Relaxed point defects in ZrSi (Pnma)

Each is one defect in a periodic cell, named by the atoms that it adds and removes. Nearby atoms may have rearranged, and its site needn't be the most stable one. Unless it was free, the lattice is the bulk crystal's, which may come from another functional.

Lu in place of one Zr atom (LuSi24Zr23), relaxed in r2SCAN:
48
Lattice="7.0063 -3.7937 -5.3167 14.0126 -7.5873 0 -7.0063 -7.5873 0" pbc="T T T"
Zr 8.238 -14.224 -4.653
Lu 1.233 -10.429 -4.658
Si 10.215 -16.115 -4.588
Zr 15.252 -14.223 -4.649
Si 3.231 -12.335 -4.589
Si 10.214 -12.327 -4.589
Si 17.226 -12.325 -4.587
Zr 8.241 -10.427 -4.649
Zr 15.252 -10.431 -4.65
Si 3.23 -8.522 -4.591
Si 10.219 -8.535 -4.587
Zr 8.247 -6.633 -4.647
Si 6.715 -12.326 -3.389
Si 13.724 -12.324 -3.382
Si -0.304 -8.524 -3.378
Si 6.717 -8.531 -3.381
Si 13.722 -8.536 -3.389
Si 6.702 -4.744 -3.376
Zr 11.747 -14.215 -3.321
Zr 4.75 -10.428 -3.319
Zr 11.746 -10.432 -3.319
Zr 4.741 -6.634 -3.313
Zr 11.752 -6.644 -3.323
Zr 4.73 -2.839 -3.317
Zr 9.289 -16.122 -1.997
Si 7.298 -14.224 -1.955
Zr 2.277 -12.332 -1.988
Zr 9.289 -12.325 -1.998
Zr 2.276 -8.529 -1.989
Zr 9.283 -8.535 -1.99
Zr 2.278 -4.739 -1.991
Si 0.296 -10.431 -1.916
Si 7.308 -10.432 -1.93
Si 14.318 -10.429 -1.926
Si 0.301 -6.635 -1.928
Si 7.306 -6.639 -1.927
Zr 5.764 -12.322 -0.668
Si 3.802 -10.43 -0.73
Si 10.814 -10.43 -0.724
Zr -1.224 -8.532 -0.66
Zr 5.777 -8.535 -0.661
Zr 12.773 -8.54 -0.667
Si -3.189 -6.635 -0.733
Si 3.801 -6.64 -0.723
Si 10.812 -6.636 -0.725
Zr -1.218 -4.734 -0.661
Zr 5.773 -4.745 -0.658
Si 3.809 -2.844 -0.723
